Relaxed surfaces of Li4CaMg8 (I4/mmm)

Miller indices refer to the conventional cell with roughly a = 10.4 Å, c = 5.5 Å. A slab's termination, or an adsorbate's site, needn't be the most stable one. Unless it was free, the lattice is the bulk crystal's, which may come from another functional.

A (321) slab (5 Ca, 20 Li and 40 Mg atoms), relaxed in r2SCAN+rVV10 with the first 19 atoms held:
65
Lattice="7.7922 0 0 2.8181 14.9005 0 0 0 27.7213" pbc="T T F"
Mg 7.265 7.816 11.69
Mg 2.409 2.064 12.06
Li 6.3 5.181 12.591
Li 7.709 12.631 12.591
Mg 2.399 8.298 13.121
Mg 5.335 2.546 13.491
Mg 3.394 4.994 13.7
Mg 2.35 11.378 13.684
Ca 0 0 13.861
Li 3.896 0 13.861
Li 5.305 7.45 13.861
Mg 8.26 3.522 14.038
Mg 7.217 9.907 14.021
Mg 5.276 12.355 14.23
Mg 8.211 6.602 14.6
Li 2.901 2.269 15.131
Li 4.31 9.719 15.131
Mg 8.201 12.837 15.661
Mg 3.345 7.084 16.031
Li 3.937 3.294 7.266
Mg 9.217 14.118 8.259
Mg 4.289 8.634 8.486
Mg 6.345 2.238 8.603
Li 2.913 5.815 8.626
Li 4.471 12.761 8.604
Mg 2.064 10.886 8.705
Mg 3.472 0.722 8.939
Ca 6.762 5.808 8.906
Mg 7.138 9.415 8.953
Mg 1.495 3.208 9.09
Mg 7.268 12.419 9.708
Li 0.594 0.564 9.994
Li 1.827 8.087 9.956
Mg 4.37 3.75 10.464
Mg 10.195 12.907 10.987
Mg 4.298 6.843 11.106
Mg 5.407 0.46 11.221
Li 7.305 2.872 11.299
Mg 1.421 5.35 11.412
Li 8.702 10.328 11.369
Ca 4.787 10.367 11.388
Mg 5.29 13.88 11.475
Mg 5.345 1.013 16.23
Mg 9.161 9.554 16.313
Ca 5.828 4.521 16.412
Li 1.851 4.592 16.41
Li 3.346 11.969 16.423
Mg 5.249 14.441 16.488
Mg 6.291 8.063 16.615
Mg 0.474 1.989 16.732
Mg 6.248 11.132 17.145
Li 10.132 14.265 17.631
Li 8.71 6.891 17.793
Mg 3.416 2.532 18.097
Mg 9.144 11.722 18.591
Mg 3.33 5.595 18.772
Ca 3.791 9.102 18.758
Mg 7.192 14.15 18.756
Li 6.328 1.679 18.992
Mg 8.398 3.983 19.119
Mg 4.435 12.6 19.105
Li 7.51 9.267 19.186
Mg 6.228 6.406 19.255
Mg 1.486 0.738 19.45
Li 5.102 3.879 20.406

A (101) slab (3 Ca, 12 Li and 24 Mg atoms), relaxed in r2SCAN+rVV10 with the first 13 atoms held:
39
Lattice="7.7922 0 0 0.9948 7.7285 0 0 0 28.3179" pbc="T T F"
Mg 6.33 5.567 12.408
Mg 2.409 2.119 12.748
Mg 5.335 0.788 13.461
Li 7.295 2.989 13.461
Mg 1.463 5.191 13.461
Li 3.896 6.853 13.461
Mg 4.388 3.86 14.175
Mg 0.468 0.411 14.515
Mg 3.394 0.989 15.91
Li 6.3 2.114 15.91
Mg 1.414 3.24 15.91
Li 2.901 5.978 15.91
Ca 6.797 5.978 15.91
Mg 8.667 7.623 7.745
Mg 4.388 3.86 8.173
Li 4.982 0.903 8.419
Li 1.531 4.826 8.419
Mg 7.223 2.735 8.573
Mg 3.635 6.815 8.573
Mg 6.469 5.69 9.305
Mg 2.357 2.073 9.501
Li 3.943 0.029 10.957
Li 0.532 3.907 10.957
Ca 0.021 0.019 11.054
Mg 5.349 2.713 11.061
Mg 3.373 4.959 11.061
Mg 4.321 3.801 17.262
Mg 0.424 0.373 17.599
Li 5.274 1.272 18.423
Mg 7.287 3.51 18.359
Li 1.934 5.068 18.423
Mg 4.411 6.779 18.359
Mg 2.381 2.094 19.13
Mg 7.305 6.425 19.517
Mg 7.246 1.5 20.587
Ca 4.793 4.216 20.585
Mg 2.413 6.995 20.587
Li 4.247 0.419 21.055
Li 0.958 4.158 21.055

A (510) slab (6 Ca, 24 Li and 48 Mg atoms), relaxed in r2SCAN+rVV10:
78
Lattice="5.5685 0 0 2.7842 26.2406 0 0 0 27.131" pbc="T T F"
Li 5.541 20.889 7.814
Li 2.753 25.752 7.911
Mg 5.533 8.57 8.071
Mg 2.748 10.046 8.103
Mg 2.738 17.332 8.198
Li 5.529 4.037 8.582
Mg 2.755 22.686 8.564
Ca 5.531 12.097 8.687
Mg 2.747 14.272 8.818
Li 5.535 24.692 8.778
Mg 2.749 7.034 8.926
Mg 5.53 15.64 9.144
Mg 1.34 1.436 9.782
Mg 4.159 1.434 9.786
Mg 2.749 20.002 9.842
Li 2.748 4.225 9.903
Mg 5.533 18.555 9.853
Mg 5.531 6.443 10.342
Li 1.358 9.139 10.633
Li 4.138 9.14 10.632
Mg 2.748 11.733 10.713
Ca 5.534 22.164 10.788
Mg 2.751 24.687 10.765
Mg 2.751 16.905 11.086
Li 4.143 14.204 11.499
Li 6.924 14.204 11.5
Mg 5.533 25.71 11.583
Mg 5.531 3.779 11.79
Mg 5.532 11.442 12.106
Mg 2.746 2.497 12.264
Li 6.888 19.232 12.449
Mg 5.535 16.644 12.494
Li 4.177 19.232 12.451
Ca 2.748 6.107 12.573
Mg 2.75 21.829 12.562
Mg 5.531 0.793 12.816
Mg 5.531 8.205 13.019
Mg 2.748 9.612 13.332
Li 4.139 24.222 13.566
Li 6.924 24.222 13.565
Mg 2.75 12.591 13.799
Mg 5.535 13.998 14.112
Mg 5.531 21.41 14.315
Mg 2.745 0.375 14.569
Mg 5.53 5.56 14.637
Ca 2.75 16.096 14.558
Li 1.317 2.971 14.68
Li 4.175 2.972 14.681
Mg 2.745 19.706 14.867
Mg 5.534 10.761 15.025
Mg 5.529 18.425 15.341
Mg 2.747 22.734 15.548
Li 1.355 8 15.633
Li 4.142 7.999 15.631
Mg 2.745 5.299 16.045
Ca 5.53 0.04 16.343
Mg 2.75 10.471 16.419
Mg 5.529 23.757 16.366
Li 4.14 13.066 16.499
Li 6.928 13.063 16.499
Mg 5.536 15.76 16.789
Li 2.739 17.978 17.228
Mg 2.747 2.202 17.289
Mg 5.532 3.649 17.278
Mg 6.9 20.769 17.343
Mg 4.151 20.766 17.351
Mg 5.537 6.563 17.987
Mg 2.751 15.17 18.205
Mg 2.751 7.932 18.313
Ca 5.535 10.107 18.445
Li 2.748 23.753 18.354
Li 5.523 18.164 18.551
Mg 5.525 25.758 18.566
Mg 2.761 4.872 18.933
Mg 2.751 12.158 19.029
Mg 5.535 13.635 19.06
Li 5.531 22.693 19.22
Li 5.523 1.314 19.317

A (301) slab (4 Ca, 16 Li and 32 Mg atoms), relaxed in r2SCAN+rVV10 with the first 21 atoms held:
52
Lattice="10.2924 0 0 5.1462 9.8108 0 0 0 25.6683" pbc="T T F"
Mg 10.292 3.532 11.466
Mg 10.292 6.654 11.707
Ca 0 0 11.891
Mg 3.648 0 11.891
Mg 6.645 0 11.891
Li 2.573 4.905 11.891
Li 7.719 4.905 11.891
Mg 5.146 3.157 12.076
Mg 5.146 6.279 12.316
Mg 2.215 2.37 13.352
Mg 8.078 2.37 13.352
Li 7.719 7.276 13.352
Li 12.866 7.276 13.352
Mg 10.292 8.273 14.387
Mg 5.146 1.584 14.628
Mg 3.648 4.741 14.812
Mg 6.645 4.741 14.812
Ca 10.292 4.741 14.812
Li 7.719 9.646 14.812
Li 12.866 9.646 14.812
Mg 5.146 7.897 14.997
Li 7.499 6.97 7.302
Li 13.086 6.97 7.302
Mg 3.257 3.026 7.599
Mg 7.035 3.026 7.599
Mg 10.292 2.133 8.634
Mg 5.146 8.659 8.598
Li 2.588 0.14 8.652
Li 7.705 0.14 8.652
Mg 10.292 8.114 9.044
Mg 8.802 5.038 9.147
Mg 11.783 5.038 9.147
Ca 5.146 5.178 9.244
Mg 5.146 1.415 9.414
Li 2.525 2.411 10.379
Li 7.768 2.411 10.379
Mg 7.414 7.501 10.356
Mg 13.171 7.501 10.356
Mg 10.292 1.209 15.156
Li 2.583 2.226 16.345
Li 7.71 2.226 16.345
Mg 8.042 7.105 16.357
Mg 12.543 7.105 16.357
Mg 5.146 3.314 17.203
Mg 5.146 6.385 17.522
Ca 10.292 9.554 17.518
Mg 6.638 9.479 17.572
Mg 13.947 9.479 17.572
Mg 10.292 2.66 17.851
Mg 10.292 5.947 18.019
Li 2.608 4.602 18.064
Li 7.684 4.602 18.064

A (321) slab (5 Ca, 20 Li and 40 Mg atoms), relaxed in r2SCAN+rVV10 with the first 23 atoms held:
65
Lattice="7.7922 0 0 2.8181 14.9005 0 0 0 27.191" pbc="T T F"
Ca 0 0 11.32
Li 3.896 0 11.32
Li 5.305 7.45 11.32
Mg 8.26 3.522 11.497
Mg 7.217 9.907 11.481
Mg 5.276 12.355 11.69
Mg 8.211 6.602 12.06
Li 2.901 2.269 12.591
Li 4.31 9.719 12.591
Mg 8.201 12.837 13.121
Mg 3.345 7.084 13.491
Mg 5.335 1.016 13.684
Mg 9.196 9.532 13.7
Li 1.906 4.538 13.861
Ca 5.803 4.538 13.861
Li 3.315 11.989 13.861
Mg 6.27 8.061 14.038
Mg 5.227 14.445 14.021
Mg 0.468 1.993 14.23
Mg 6.222 11.141 14.6
Li 8.704 6.807 15.131
Li 10.113 14.258 15.131
Mg 3.394 2.474 15.661
Li 0.674 0.632 7.343
Li 1.955 7.871 7.296
Mg 4.346 3.768 8.253
Mg 10.189 12.996 8.476
Mg 5.214 0.549 8.614
Mg 4.351 6.77 8.619
Li 7.279 2.863 8.723
Li 8.67 10.336 8.681
Mg 1.461 5.282 8.946
Ca 4.8 10.291 8.931
Mg 5.307 13.818 8.94
Mg 7.292 7.736 9.126
Mg 2.388 2.011 9.616
Li 7.725 12.648 10.032
Li 6.323 5.164 10.119
Mg 2.378 8.28 10.48
Mg 5.34 2.55 10.991
Mg 2.33 11.357 11.127
Mg 3.388 5 11.228
Mg 9.143 11.633 16.015
Mg 3.35 5.554 16.248
Ca 3.837 9.069 16.333
Mg 7.174 14.085 16.318
Li 6.309 1.652 16.427
Li 7.684 9.139 16.368
Mg 8.205 4.083 16.491
Mg 4.32 12.576 16.63
Mg 6.228 6.536 16.74
Mg 1.433 0.754 17.154
Li 5.255 3.96 17.742
Li 6.804 11.419 17.838
Mg 1.368 7.028 18.009
Mg 4.32 1.339 18.6
Mg 2.363 3.799 18.754
Mg 9.283 10.02 18.764
Ca 9.614 13.592 18.766
Mg 6.569 8.545 19.03
Mg 7.404 2.235 19.109
Li 4.168 6.657 19.123
Mg 4.336 10.779 19.249
Li 5.526 13.754 19.198
Mg 7.24 5.29 19.443

A (411) slab (5 Ca, 20 Li and 40 Mg atoms), relaxed in r2SCAN+rVV10 with the first 24 atoms held:
65
Lattice="11.0786 0 0 0.5827 11.6877 0 0 0 26.4093" pbc="T T F"
Mg 3.087 8.91 11.115
Mg 5.851 7.445 11.244
Mg 10.674 9.091 11.258
Mg 10.05 2.633 11.417
Li 3.149 0.119 12.066
Li 3.44 5.963 12.066
Ca 8.979 5.963 12.066
Mg 7.909 9.293 12.715
Mg 7.285 2.835 12.873
Mg 1.029 4.481 12.887
Mg 3.794 3.016 13.017
Li 1.05 1.55 13.205
Li 1.341 7.394 13.205
Mg 9.384 0.084 13.392
Mg 5.893 0.265 13.536
Mg 1.653 10.308 13.522
Mg 5.851 5.495 13.695
Li 10.029 2.982 14.344
Ca 4.781 8.825 14.344
Li 10.32 8.825 14.344
Mg 3.128 0.468 14.992
Mg 3.087 5.698 15.151
Mg 7.909 7.343 15.165
Mg 10.674 5.879 15.295
Li 1.565 5.483 7.437
Mg 4.945 3.577 8.246
Li 10.129 7.439 8.295
Mg 1.938 8.764 8.317
Li 10.41 1.653 8.44
Mg 5.158 8.841 8.508
Mg 10.469 10.371 8.451
Mg 7.117 6.026 8.799
Mg 10.052 4.629 9.043
Mg 3.568 11.488 9.034
Mg 3.858 6.236 9.154
Li 7.697 2.996 9.56
Li 8.03 8.873 9.67
Ca 2.098 3.116 10.009
Mg 1.028 6.476 10.344
Mg 5.253 1.535 10.546
Mg 8.095 0.098 10.625
Mg 1.033 11.683 10.727
Li 5.641 4.459 10.94
Li 5.819 10.36 10.955
Li 7.898 4.429 15.456
Li 8.226 10.289 15.462
Mg 7.893 1.524 15.715
Mg 5.1 2.992 15.684
Mg 1.598 3.113 15.87
Mg 1.678 8.326 16.076
Ca 0.029 0.01 16.512
Li 5.55 0.056 16.717
Li 5.787 5.94 16.742
Mg 9.909 3.273 17.323
Mg 3.784 10.155 17.344
Mg 9.994 8.598 17.354
Mg 6.72 8.781 17.631
Li 3.361 1.458 17.844
Mg 8.629 5.965 17.928
Mg 3.541 4.36 18.017
Mg 0.849 5.825 17.972
Li 3.671 7.332 18.147
Mg 8.675 11.356 18.169
Ca 6.758 3.005 18.588
Li 1.056 2.967 19.186

A (211) slab (6 Ca, 24 Li and 48 Mg atoms), relaxed in r2SCAN+rVV10:
78
Lattice="11.7022 0 0 5.2995 14.2085 0 0 0 25.6633" pbc="T T F"
Li 5.973 1.968 7.329
Li 11.987 2.246 7.332
Mg 12.171 13.299 8.183
Mg 3.705 6.202 8.322
Mg 16.763 13.662 8.318
Mg 9.051 1.527 8.383
Mg 8.343 6.685 8.4
Mg 5.901 8.574 8.533
Li 10.046 10.826 8.928
Mg 10.298 4.225 8.994
Li 15.783 10.952 9.016
Mg 7.058 11.257 9.061
Li 7.323 3.987 9.218
Li 1.601 4.112 9.185
Ca 3.163 0.262 9.315
Ca 11.763 7.357 9.414
Mg 4.464 3.541 9.579
Mg 12.987 10.668 9.6
Mg 6.464 1.318 10.216
Mg 3.284 8.433 10.312
Mg 11.7 1.655 10.436
Mg 14.339 13.473 10.388
Mg 5.895 6.384 10.536
Mg 8.505 8.728 10.619
Li 11.28 12.642 10.915
Li 5.437 12.617 11.037
Li 8.799 5.634 11.084
Li 2.993 5.584 11.17
Mg 9.032 2.568 11.533
Mg 5.848 9.645 11.666
Mg 8.45 11.867 11.73
Mg 2.513 2.774 11.806
Mg 11.696 4.798 11.775
Mg 11.052 9.84 11.801
Mg 4.465 0.414 12.488
Mg 13.038 7.501 12.602
Li 7.416 0.11 12.724
Li 1.56 0.158 12.728
Ca 5.851 3.728 12.832
Ca 14.352 10.832 12.832
Li 4.286 7.346 12.939
Li 10.142 7.298 12.935
Mg 15.666 14.163 13.062
Mg 7.238 7.041 13.175
Mg 11.709 2.658 13.889
Mg 9.189 4.682 13.857
Mg 8.552 9.798 13.934
Mg 5.95 11.824 13.863
Mg 11.154 12.019 13.997
Mg 2.67 4.887 14.131
Li 8.709 1.871 14.493
Li 2.903 1.822 14.579
Li 11.565 9.047 14.627
Li 5.721 9.022 14.748
Mg 8.496 12.937 15.045
Mg 5.807 1.072 15.127
Mg 11.704 5.801 15.227
Mg 14.365 8.191 15.276
Mg 5.239 6.138 15.448
Mg 13.718 13.231 15.352
Mg 7.238 3.915 16.084
Mg 15.717 10.996 16.064
Ca 11.641 0.099 16.249
Ca 8.539 7.194 16.348
Li 4.38 3.469 16.445
Li 10.101 3.343 16.478
Mg 9.944 10.407 16.603
Li 12.921 10.712 16.648
Mg 1.404 3.231 16.669
Li 6.956 10.839 16.736
Mg 11.101 13.09 17.131
Mg 3.359 0.771 17.263
Mg 7.997 1.253 17.341
Mg 2.652 5.929 17.281
Mg 11.941 8.002 17.345
Mg 4.83 8.365 17.481
Li 11.418 5.209 18.332
Li 5.73 5.487 18.334

A (110) slab (2 Ca, 8 Li and 16 Mg atoms), relaxed in r2SCAN+rVV10:
26
Lattice="5.5685 0 0 2.7842 7.2778 0 0 0 29.5757" pbc="T T F"
Li 2.889 0 7.935
Mg 2.891 2.823 8.841
Mg 5.676 4.455 8.841
Mg 5.676 1.48 9.474
Mg 2.891 5.798 9.474
Ca 2.891 0 11.195
Li 1.499 3.639 11.265
Li 4.284 3.639 11.265
Mg 5.676 1.548 12.701
Mg 2.892 5.73 12.701
Mg 2.892 2.546 13.752
Mg 5.676 4.731 13.752
Li 1.5 0 14.788
Li 4.284 0 14.788
Mg 5.676 2.546 15.824
Mg 2.892 4.731 15.824
Mg 2.892 1.548 16.875
Mg 5.676 5.73 16.875
Li 1.499 3.639 18.31
Li 4.284 3.639 18.31
Ca 0.107 0 18.381
Mg 2.891 1.48 20.102
Mg 5.676 5.798 20.102
Mg 5.676 2.823 20.734
Mg 2.891 4.455 20.734
Li 0.104 0 21.641

A (111) slab (5 Ca, 20 Li and 40 Mg atoms), relaxed in r2SCAN+rVV10 with the first 24 atoms held:
65
Lattice="11.7022 0 0 -2.6497 11.3983 0 0 0 25.4322" pbc="T T F"
Ca 3.201 6.751 11.288
Mg 5.844 1.359 11.932
Mg 9.052 5.398 11.932
Mg 0.623 1.505 12.24
Mg 7.728 10.451 12.24
Li 0.276 4.428 12.394
Li 6.127 4.428 12.394
Li -1.049 10.127 12.394
Li 4.802 10.127 12.394
Mg -0.071 7.351 12.548
Mg 1.876 9.803 12.548
Mg 3.201 3.458 12.856
Mg 6.409 7.497 12.856
Ca 9.052 2.104 13.5
Mg 3.201 0.751 14.144
Mg 9.046 8.11 14.144
Mg 1.876 5.804 14.451
Mg 3.824 8.256 14.451
Li -1.049 5.48 14.605
Li 4.802 5.48 14.605
Li -2.374 11.179 14.605
Li 3.477 11.179 14.605
Mg 5.78 2.704 14.759
Mg 7.728 5.156 14.759
Li 8.877 2.244 7.729
Mg 0.005 3.765 7.707
Mg 5.386 10.541 7.707
Li 2.786 2.234 7.764
Li 7.507 8.179 7.764
Li 1.731 7.919 7.855
Mg -1.213 8.186 7.896
Mg 0.805 10.726 7.896
Mg 2.673 5.229 8.183
Mg 4.565 7.61 8.183
Mg 5.803 1.321 8.577
Mg 9.08 5.447 8.577
Ca -2.633 11.385 9.043
Mg 0.034 6.019 9.851
Mg 3.197 10.003 9.851
Mg 4.552 3.676 10.017
Mg 6.502 6.132 10.017
Li 1.637 3.336 10.156
Li 7.489 3.346 10.185
Li 0.344 9.02 10.175
Li 6.174 9.048 10.156
Mg 8.441 0.605 10.318
Mg 10.374 3.04 10.318
Mg 3.197 0.746 10.624
Mg 9.05 8.115 10.624
Mg 0.542 2.825 14.962
Mg 6.424 10.23 14.962
Ca 0.549 8.858 15.751
Mg 3.215 3.418 16.255
Mg 6.451 7.493 16.255
Mg 7.707 1.222 16.643
Mg 9.608 3.614 16.643
Mg 1.807 0.651 16.899
Li 10.562 0.906 16.918
Mg 8.827 9.491 16.899
Li 4.794 0.768 17.023
Li 3.395 6.598 17.03
Li 9.39 6.554 17.023
Mg 0.563 5.107 17.088
Mg 4.206 9.693 17.088
Ca 6.342 4.257 17.637

A (310) slab (4 Ca, 16 Li and 32 Mg atoms), relaxed in r2SCAN+rVV10:
52
Lattice="5.5685 0 0 2.7842 16.2737 0 0 0 28.039" pbc="T T F"
Li 2.513 9.718 7.6
Li 5.301 14.868 8.148
Mg 2.514 3.105 8.234
Mg 5.299 4.578 8.439
Mg 5.296 1.479 8.902
Mg 3.933 12.096 8.978
Mg 6.665 12.095 8.98
Ca 2.515 6.532 9.352
Mg 5.3 8.892 9.512
Li 8.081 14.83 9.485
Mg 2.516 0.714 10.242
Mg 2.516 9.853 10.516
Li 1.118 3.36 10.844
Li 3.907 3.364 10.844
Mg 5.299 5.922 11.262
Mg 5.3 14.128 11.272
Mg 2.516 12.762 11.572
Mg 5.299 11.033 11.945
Ca 5.299 0.036 12.433
Li 3.946 8.213 12.424
Li 6.652 8.212 12.423
Mg 2.513 5.426 12.629
Mg 2.514 2.099 13.088
Mg 5.299 3.441 13.587
Mg 2.516 10.485 13.667
Li 3.907 13.019 14.019
Li 6.692 13.019 14.019
Mg 5.298 15.553 14.372
Mg 5.299 6.323 14.452
Mg 2.517 7.665 14.951
Mg 2.516 4.339 15.411
Li 1.083 1.551 15.615
Li 3.946 1.552 15.616
Ca 5.299 9.729 15.606
Mg 8.084 15.005 16.094
Mg 5.298 13.276 16.467
Mg 5.299 3.842 16.777
Mg 2.514 11.91 16.767
Li 1.123 6.4 17.195
Li 3.911 6.404 17.195
Mg 5.298 16.185 17.523
Mg 2.514 9.05 17.796
Mg 5.298 0.873 18.527
Li 5.301 11.208 18.554
Ca 2.515 3.232 18.688
Mg 5.302 8.286 19.137
Mg 3.881 13.942 19.06
Mg 6.717 13.943 19.06
Mg 5.3 5.186 19.6
Mg 2.516 6.659 19.805
Li 2.512 11.17 19.891
Li 2.513 0.046 20.439

A (310) slab (6 Ca, 24 Li and 48 Mg atoms), relaxed in r2SCAN+rVV10:
78
Lattice="5.5685 0 0 2.7842 16.2737 0 0 0 34.5485" pbc="T T F"
Li 2.585 9.692 7.597
Li 5.394 14.866 8.141
Mg 2.601 3.06 8.206
Mg 5.386 4.54 8.42
Mg 5.385 1.452 8.866
Mg 4.023 12.076 8.974
Mg 6.751 12.082 8.982
Ca 2.602 6.497 9.335
Mg 5.386 8.86 9.484
Li 2.607 14.816 9.478
Mg 2.603 0.706 10.231
Mg 2.603 9.827 10.501
Li 1.208 3.34 10.831
Li 3.998 3.342 10.831
Mg 5.387 5.903 11.248
Mg 5.39 14.126 11.278
Mg 2.607 12.763 11.575
Mg 5.388 11.012 11.906
Ca 5.389 0.057 12.406
Li 4.038 8.183 12.415
Li 6.737 8.186 12.419
Mg 2.604 5.417 12.636
Mg 2.604 2.12 13.089
Mg 5.39 3.47 13.588
Mg 2.61 10.459 13.592
Li 4.046 13.008 14.03
Li 6.732 13.008 14.029
Mg 5.389 15.561 14.424
Mg 5.39 6.337 14.503
Mg 2.609 7.676 14.955
Mg 2.61 4.402 15.463
Li 1.219 1.608 15.639
Li 3.994 1.608 15.641
Ca 5.392 9.792 15.629
Mg 2.605 15.104 15.831
Mg 2.608 11.893 16.363
Mg 5.394 3.944 16.805
Mg 5.391 13.229 16.789
Li 1.217 6.509 17.273
Li 4.001 6.51 17.275
Mg 2.608 9.075 17.743
Mg 5.392 16.064 17.759
Mg 5.392 1.126 18.185
Mg 2.609 14.188 18.717
Ca 2.608 3.227 18.919
Li 4.006 11.41 18.908
Li 6.781 11.412 18.908
Mg 5.393 8.617 19.086
Mg 5.392 5.343 19.594
Mg 2.608 6.682 20.045
Mg 5.393 13.731 20.124
Li 1.264 0.011 20.519
Li 3.95 0.011 20.518
Mg 5.392 2.56 20.957
Mg 2.61 9.549 20.961
Mg 5.395 10.899 21.46
Mg 5.391 7.602 21.913
Li 1.256 4.836 22.132
Li 3.955 4.834 22.132
Ca 2.609 12.962 22.142
Mg 2.607 2.007 22.642
Mg 5.391 0.256 22.973
Mg 2.606 7.116 23.301
Mg 5.39 15.167 23.27
Li 3.998 9.678 23.717
Li 6.788 9.678 23.718
Mg 5.39 3.192 24.047
Mg 5.392 12.313 24.317
Mg 2.604 4.158 25.064
Li 2.607 14.477 25.07
Ca 5.391 6.522 25.214
Mg 1.239 0.941 25.575
Mg 3.967 0.94 25.565
Mg 2.607 11.567 25.682
Mg 2.607 8.479 26.128
Mg 5.392 9.959 26.342
Li 5.392 14.427 26.408
Li 5.376 3.327 26.952

A (100) slab (2 Ca, 8 Li and 16 Mg atoms), relaxed in r2SCAN+rVV10 with the first 12 atoms held:
26
Lattice="5.5685 0 0 0 10.2924 0 0 0 23.8137" pbc="T T F"
Ca 0 0 11.158
Mg 2.784 2.215 11.158
Mg 0 3.648 11.158
Mg 0 6.645 11.158
Mg 2.784 8.078 11.158
Mg 2.784 5.146 12.656
Mg 2.784 0 13.372
Li 1.392 2.573 13.731
Li 4.176 2.573 13.731
Li 1.392 7.719 13.731
Li 4.176 7.719 13.731
Mg 0 5.146 14.089
Mg 0 0 7.775
Mg 0 5.146 8.332
Li 1.387 2.573 8.555
Li 4.181 2.573 8.555
Li 1.387 7.72 8.555
Li 4.181 7.72 8.555
Mg 2.784 0 9.028
Mg 2.784 5.146 9.646
Mg 0 0 15.133
Ca 2.784 5.146 16.145
Mg 2.784 1.555 16.173
Mg 2.784 8.737 16.173
Mg 0 2.987 16.349
Mg 0 7.306 16.349

A (211) slab (3 Ca, 12 Li and 24 Mg atoms), relaxed in r2SCAN+rVV10 with the first 16 atoms held:
39
Lattice="7.7922 0 0 -2.9845 10.669 0 0 0 25.4392" pbc="T T F"
Mg 0.468 3.379 10.811
Mg 3.394 4.888 10.834
Mg 2.399 8.236 11.058
Li 2.901 1.901 11.574
Li 5.305 7.236 11.574
Mg 0.419 6.236 12.091
Mg 5.335 0.424 12.338
Mg -0.576 9.583 12.315
Mg 0.468 1.242 13.101
Li 1.906 3.803 13.348
Ca 5.803 3.803 13.348
Li 4.31 9.137 13.348
Mg 3.345 6.364 13.595
Mg -1.522 7.182 14.359
Mg 1.404 8.691 14.381
Mg 3.394 1.37 14.606
Li 1.931 8.684 7.735
Li -0.45 3.335 7.793
Mg 4.269 4.537 7.775
Mg 2.403 2.459 8.723
Mg 1.444 5.768 8.769
Mg 4.322 7.317 8.826
Mg -0.49 8.048 9.542
Li 0.905 10.621 9.721
Li -1.469 5.286 9.782
Ca -2.929 10.63 9.908
Mg 5.335 2.526 9.964
Li 6.293 0.495 15.113
Li 0.905 5.802 15.246
Mg -1.535 9.989 15.519
Mg 0.405 2.753 15.812
Mg 3.274 4.161 16.003
Mg 6.137 5.077 16.525
Ca 3.777 7.633 16.699
Mg 1.458 10.146 17.097
Li 5.342 2.34 17.154
Li -0.403 7.833 17.205
Mg 2.423 1.581 17.649
Mg 7.471 0.216 17.755

A (211) slab (3 Ca, 12 Li and 24 Mg atoms), relaxed in r2SCAN+rVV10 with the first 16 atoms held:
39
Lattice="7.7922 0 0 -2.9845 10.669 0 0 0 26.1799" pbc="T T F"
Mg 2.399 8.236 11.058
Li 2.901 1.901 11.574
Li 5.305 7.236 11.574
Mg 0.419 6.236 12.091
Mg 5.335 0.424 12.338
Mg -0.576 9.583 12.315
Mg 0.468 1.242 13.101
Li 1.906 3.803 13.348
Ca 5.803 3.803 13.348
Li 4.31 9.137 13.348
Mg 3.345 6.364 13.595
Mg -1.522 7.182 14.359
Mg 1.404 8.691 14.381
Mg 3.394 1.37 14.606
Li 6.3 0.37 15.122
Li 0.912 5.704 15.122
Li -0.465 3.358 7.801
Mg 4.257 4.553 7.831
Mg 2.395 2.473 8.761
Mg 1.439 5.778 8.827
Mg 4.2 7.37 8.825
Li 1.082 10.553 9.513
Mg -0.514 8.052 9.56
Li 6.293 5.324 9.76
Ca -2.91 10.659 9.95
Mg 5.32 2.556 9.994
Mg 0.413 3.388 10.785
Mg 3.376 4.899 10.935
Mg -1.512 9.969 15.657
Mg 0.395 2.733 15.791
Mg 3.259 4.212 15.999
Mg 6.15 5.077 16.548
Ca 3.825 7.696 16.76
Li 5.279 2.346 16.984
Li -0.049 7.606 16.952
Mg 1.413 10.157 17.167
Mg 2.416 1.673 17.708
Mg 7.354 0.384 17.817
Li -1.08 9.563 18.874

A (101) slab (6 Ca, 24 Li and 48 Mg atoms), relaxed in r2SCAN+rVV10 with the first 30 atoms held:
78
Lattice="7.7922 0 0 -1.9897 15.4569 0 0 0 29.7129" pbc="T T F"
Mg 5.335 2.161 12.408
Mg 4.34 9.89 12.408
Mg 1.414 5.61 12.748
Mg 0.419 13.338 12.748
Li 2.901 0.875 13.461
Mg 0.468 2.538 13.461
Li 6.3 4.739 13.461
Mg 4.34 6.94 13.461
Li 1.906 8.603 13.461
Mg -0.527 10.266 13.461
Li 5.305 12.468 13.461
Mg 3.345 14.669 13.461
Mg 3.394 3.869 14.175
Mg 2.399 11.597 14.175
Mg -0.527 7.317 14.515
Mg -1.522 15.045 14.515
Li 1.906 1.75 15.91
Ca 5.803 1.75 15.91
Mg 0.419 4.489 15.91
Li 5.305 5.614 15.91
Mg 2.399 6.74 15.91
Li 0.912 9.478 15.91
Ca 4.808 9.478 15.91
Mg -0.576 12.217 15.91
Li 4.31 13.343 15.91
Mg 1.404 14.468 15.91
Mg 3.345 3.911 17.305
Mg 2.35 11.64 17.305
Mg -0.576 7.36 17.646
Mg -1.57 15.088 17.646
Mg 6.71 7.819 7.746
Mg 3.262 3.801 8.121
Mg 2.535 11.665 8.165
Li 0.36 2.737 8.394
Li 3.964 6.804 8.378
Li -0.4 10.665 8.375
Li 3.123 14.708 8.417
Mg 1.681 8.692 8.545
Mg 2.51 0.775 8.635
Mg 6.158 4.975 8.56
Mg 5.395 12.869 8.622
Mg 4.535 9.765 9.298
Mg 5.313 2.138 9.434
Mg 1.327 5.66 9.46
Mg 0.493 13.312 9.599
Li 2.94 7.691 10.946
Mg 2.356 2.736 11.048
Li -0.464 3.841 10.953
Ca -0.97 7.709 11.049
Li -1.425 11.521 10.962
Li 1.962 15.419 10.983
Ca -1.98 15.452 11.039
Mg 4.313 5 11.063
Mg 1.434 10.496 11.067
Mg 3.424 12.755 11.054
Mg 3.383 0.954 18.382
Li 0.908 2.651 18.413
Mg 6.266 4.217 18.392
Li 4.275 6.464 18.439
Mg 2.421 8.675 18.356
Li -0.037 10.405 18.44
Mg 5.312 11.971 18.352
Li 3.266 14.189 18.414
Mg 1.408 5.605 19.013
Mg 0.396 13.359 19.123
Mg 6.253 1.295 19.49
Mg 5.341 9.062 19.466
Mg 1.391 0.723 20.59
Mg 6.242 6.223 20.631
Mg 0.449 8.49 20.621
Ca 2.822 11.245 20.605
Mg 5.222 13.962 20.591
Ca 3.691 3.574 20.691
Li -0.156 3.417 21.068
Li 3.387 7.468 21.058
Li -1.041 11.322 21.06
Li 2.233 15.038 21.065
Mg 1.167 5.846 22.028
